Relaxed surfaces of PoTeSe (P-3m1)

Miller indices refer to the conventional cell with roughly a = 4.2 Å, c = 12.3 Å. A slab's termination, or an adsorbate's site, needn't be the most stable one. Unless it was free, the lattice is the bulk crystal's, which may come from another functional.

A (0001) slab (2 Po, 2 Se and 2 Te atoms), relaxed in r2SCAN+rVV10:
6
Lattice="4.1859 0 0 -2.093 3.6251 0 0 0 24.4567" pbc="T T F"
Se 0 2.417 7.172
Po 0 0 8.778
Te 2.093 1.208 10.686
Te 0 2.417 13.771
Po 0 0 15.679
Se 2.093 1.208 17.285

A (0001) slab (2 Po, 2 Se and 2 Te atoms), relaxed in r2SCAN+rVV10:
6
Lattice="4.1859 0 0 -2.093 3.6251 0 0 0 23.9752" pbc="T T F"
Te 0 2.417 7.171
Po 0 0 9.072
Se 2.093 1.208 10.687
Se 0 2.417 13.288
Po 0 0 14.903
Te 2.093 1.208 16.804
